Relaxed crystal structures

Cs2CuNbOTe3 (P21/c), relaxed in r2SCAN:
{"group": "P2_1/c", "cell": {"a": 8.199, "b": 17.007, "c": 8.811, "beta": 105.67}, "sites": [["Cu", "4e", 0.2111, 0.2499, 0.0525], ["Nb", "4e", 0.2205, 0.3739, 0.3044], ["O", "4e", 0.0876, 0.4578, 0.2697], ["Te", "4e", 0.0213, 0.2462, 0.2547], ["Te", "4e", 0.4013, 0.3761, 0.0973], ["Te", "4e", 0.3989, 0.3769, 0.603], ["Cs", "4e", 0.8001, 0.4155, 0.9491], ["Cs", "4e", 0.8026, 0.4149, 0.4525]]}

Rb2CuNbOTe3 (P21/c), relaxed in r2SCAN:
{"group": "P2_1/c", "cell": {"a": 7.817, "b": 16.544, "c": 8.696, "beta": 106.18}, "sites": [["Cu", "4e", 0.2071, 0.2503, 0.0507], ["Nb", "4e", 0.2182, 0.3777, 0.3039], ["O", "4e", 0.0786, 0.4643, 0.2689], ["Te", "4e", 0.0045, 0.2476, 0.25], ["Te", "4e", 0.4063, 0.38, 0.0944], ["Te", "4e", 0.4061, 0.3793, 0.6076], ["Rb", "4e", 0.8064, 0.4172, 0.9487], ["Rb", "4e", 0.8041, 0.4166, 0.4526]]}

K2CuNbOTe3 (P21/c), relaxed in r2SCAN:
{"group": "P2_1/c", "cell": {"a": 7.526, "b": 16.183, "c": 8.573, "beta": 106.45}, "sites": [["Cu", "4e", 0.203, 0.2512, 0.0471], ["Nb", "4e", 0.2158, 0.3808, 0.3025], ["O", "4e", 0.0715, 0.4698, 0.2692], ["Te", "4e", 0.989, 0.2493, 0.244], ["Te", "4e", 0.4083, 0.3841, 0.0889], ["Te", "4e", 0.4136, 0.3799, 0.6102], ["K", "4e", 0.8128, 0.4183, 0.9456], ["K", "4e", 0.8031, 0.4195, 0.4491]]}

K3Cu3Nb2O2Te6 (I213), relaxed in r2SCAN:
{"group": "I2_13", "cell": {"a": 12.483}, "sites": [["Nb", "8a", 0.9887, 0.9887, 0.9887], ["O", "8a", 0.0714, 0.0714, 0.0714], ["Cu", "12b", 0.5166, 0, 0.25], ["K", "12b", 0.1463, 0, 0.25], ["Te", "24c", 0.8756, 0.8574, 0.1133]]}

KNaCuNbOTe3 (P21/c), relaxed in r2SCAN:
{"group": "P2_1/c", "cell": {"a": 7.887, "b": 15.597, "c": 8.861, "beta": 108.93}, "sites": [["Cu", "4e", 0.1926, 0.2485, 0.0042], ["Nb", "4e", 0.1936, 0.38, 0.251], ["O", "4e", 0.0446, 0.4682, 0.1924], ["Te", "4e", 0.9891, 0.2387, 0.1929], ["Te", "4e", 0.4103, 0.3812, 0.0765], ["Te", "4e", 0.392, 0.3892, 0.5528], ["K", "4e", 0.7699, 0.4, 0.9064], ["Na", "4e", 0.16, 0.4511, 0.7456]]}

Rb7Cu5Nb4O4Te12 (P42/mcm), relaxed in r2SCAN:
{"group": "P4_2/mcm", "cell": {"a": 12.242, "c": 14.628}, "sites": [["Cu", "2b", 0, 0, 0.25], ["Cu", "8l", 0.2468, 0, 0.25], ["Nb", "8o", 0.2491, 0.2491, 0.257], ["O", "8o", 0.3257, 0.3257, 0.3361], ["Te", "8o", 0.1192, 0.1192, 0.3598], ["Te", "16p", 0.3749, 0.1241, 0.1539], ["Rb", "2d", 0.5, 0.5, 0.25], ["Rb", "4i", 0.1407, 0.1407, 0], ["Rb", "8n", 0.3895, 0.8433, 0]]}

K2CuNbO3Te (P4/nmm), relaxed in r2SCAN:
{"group": "P4/nmm", "origin": 2, "cell": {"a": 4.028, "c": 17.598}, "sites": [["Cu", "2a", 0.75, 0.25, 0], ["Te", "2c", 0.25, 0.25, 0.0933], ["K", "2c", 0.25, 0.25, 0.8064], ["K", "2c", 0.25, 0.25, 0.5763], ["Nb", "2c", 0.25, 0.25, 0.3184], ["O", "4f", 0.75, 0.25, 0.3019], ["O", "2c", 0.25, 0.25, 0.4205]]}

RbTlCuNbOTe3 (P21/c), relaxed in r2SCAN:
{"group": "P2_1/c", "cell": {"a": 8.429, "b": 15.275, "c": 8.357, "beta": 101.75}, "sites": [["Cu", "4e", 0.1924, 0.2265, 0.1192], ["Nb", "4e", 0.2024, 0.3834, 0.3241], ["O", "4e", 0.0941, 0.4718, 0.223], ["Te", "4e", 1.0047, 0.2467, 0.3275], ["Te", "4e", 0.4331, 0.3397, 0.1626], ["Te", "4e", 0.3355, 0.4258, 0.6338], ["Rb", "4e", 0.7832, 0.4421, 1.0265], ["Tl", "4e", 0.6704, 0.3632, 0.5194]]}

Rb3TlCu2Nb2O2Te6 (P21), relaxed in r2SCAN:
{"group": "P2_1", "cell": {"a": 8.257, "b": 15.942, "c": 8.429, "beta": 103.93}, "sites": [["Cu", "2a", 0.207, 0.238, 0.8702], ["Cu", "2a", 0.787, 0.7761, 0.6301], ["Nb", "2a", 0.2343, 0.3871, 0.0859], ["Nb", "2a", 0.7927, 0.6269, 0.4215], ["O", "2a", 0.1318, 0.4791, 0.997], ["O", "2a", 0.9175, 0.5433, 0.5173], ["Te", "2a", 0.0158, 0.2626, 0.072], ["Te", "2a", 0.9811, 0.7652, 0.4287], ["Te", "2a", 0.459, 0.3441, 0.9224], ["Te", "2a", 0.566, 0.6569, 0.5887], ["Te", "2a", 0.381, 0.4157, 0.3998], ["Te", "2a", 0.6613, 0.5878, 0.1074], ["Rb", "2a", 0.8011, 0.4585, 0.7783], ["Rb", "2a", 0.2407, 0.5459, 0.7233], ["Rb", "2a", 0.2359, 0.6223, 0.216], ["Tl", "2a", 0.7281, 0.3906, 0.2673]]}

Rb3TlCu2Nb2O2Te6 (P21), relaxed in HSEsol:
{"group": "P2_1", "cell": {"a": 7.833, "b": 16.164, "c": 8.594, "beta": 106.55}, "sites": [["Cu", "2a", 0.215, 0.241, 0.81], ["Cu", "2a", 0.7755, 0.75, 0.6942], ["Nb", "2a", 0.227, 0.3763, 0.0513], ["Nb", "2a", 0.7822, 0.6203, 0.4535], ["O", "2a", 0.1004, 0.4665, 0.0044], ["O", "2a", 0.934, 0.5396, 0.5142], ["Te", "2a", 0.0125, 0.2468, 0.0052], ["Te", "2a", 0.9756, 0.7577, 0.4964], ["Te", "2a", 0.4317, 0.3684, 0.858], ["Te", "2a", 0.5749, 0.6195, 0.6437], ["Te", "2a", 0.4236, 0.3818, 0.3543], ["Te", "2a", 0.6169, 0.5997, 0.1432], ["Rb", "2a", 0.8118, 0.4192, 0.7068], ["Rb", "2a", 0.2091, 0.5855, 0.8043], ["Rb", "2a", 0.1722, 0.5759, 0.2896], ["Tl", "2a", 0.7402, 0.3994, 0.1874]]}

Rb3TlCu2Nb2O2Te6 (P21), relaxed in HSEsol:
{"group": "P2_1", "cell": {"a": 8.225, "b": 15.698, "c": 8.336, "beta": 104.17}, "sites": [["Cu", "2a", 0.2082, 0.238, 0.8683], ["Cu", "2a", 0.7863, 0.7772, 0.6314], ["Nb", "2a", 0.2392, 0.3887, 0.0849], ["Nb", "2a", 0.7943, 0.6261, 0.4244], ["O", "2a", 0.1403, 0.4818, 0.9962], ["O", "2a", 0.9188, 0.5425, 0.5211], ["Te", "2a", 0.0162, 0.2664, 0.0681], ["Te", "2a", 0.982, 0.7647, 0.4317], ["Te", "2a", 0.4623, 0.344, 0.9226], ["Te", "2a", 0.5692, 0.6549, 0.5918], ["Te", "2a", 0.3883, 0.4166, 0.3987], ["Te", "2a", 0.6616, 0.5858, 0.1103], ["Rb", "2a", 0.806, 0.4607, 0.7853], ["Rb", "2a", 0.2438, 0.5428, 0.7168], ["Rb", "2a", 0.2452, 0.626, 0.214], ["Tl", "2a", 0.728, 0.3884, 0.2667]]}

Rb3TlCu2Nb2O2Te6 (P-1), relaxed in r2SCAN:
{"group": "P-1", "cell": {"a": 8.274, "b": 15.832, "c": 8.42, "alpha": 89.97, "beta": 103.26, "gamma": 89.01}, "sites": [["Cu", "2i", 0.2027, 0.2346, 0.1207], ["Cu", "2i", 0.2059, 0.273, 0.6193], ["Nb", "2i", 0.2085, 0.3859, 0.3288], ["Nb", "2i", 0.2229, 0.1229, 0.8345], ["O", "2i", 0.0953, 0.4731, 0.2306], ["O", "2i", 0.113, 0.0331, 0.7462], ["Te", "2i", 0.0098, 0.2542, 0.325], ["Te", "2i", 0.0141, 0.2558, 0.8213], ["Te", "2i", 0.4395, 0.3465, 0.1673], ["Te", "2i", 0.4451, 0.1599, 0.664], ["Te", "2i", 0.3484, 0.4206, 0.6411], ["Te", "2i", 0.3559, 0.089, 0.1486], ["Rb", "2i", 0.7806, 0.4458, 0.02], ["Rb", "2i", 0.7816, 0.0404, 0.533], ["Rb", "2i", 0.7714, 0.1145, 0.0365], ["Tl", "2i", 0.6951, 0.3752, 0.5186]]}

Rb3TlCu2Nb2O2Te6 (P21), relaxed in r2SCAN:
{"group": "P2_1", "cell": {"a": 7.984, "b": 16.169, "c": 8.502, "beta": 102.96}, "sites": [["Cu", "2a", 0.2083, 0.2751, 0.7442], ["Cu", "2a", 0.7984, 0.75, 0.7552], ["Nb", "2a", 0.2472, 0.39, 0.0319], ["Nb", "2a", 0.7947, 0.6312, 0.4753], ["O", "2a", 0.144, 0.4824, 0.0674], ["O", "2a", 0.921, 0.5455, 0.4469], ["Te", "2a", 0.0086, 0.271, -0.0445], ["Te", "2a", 0.993, 0.7667, 0.5422], ["Te", "2a", 0.3823, 0.4125, 0.7759], ["Te", "2a", 0.6691, 0.6003, 0.7354], ["Te", "2a", 0.4722, 0.3468, 0.2988], ["Te", "2a", 0.5625, 0.657, 0.2057], ["Tl", "2a", 0.7711, 0.4054, 0.6442], ["Rb", "2a", 0.216, 0.6168, 0.8592], ["Rb", "2a", 0.2586, 0.546, 0.3975], ["Rb", "2a", 0.798, 0.4638, 0.1246]]}
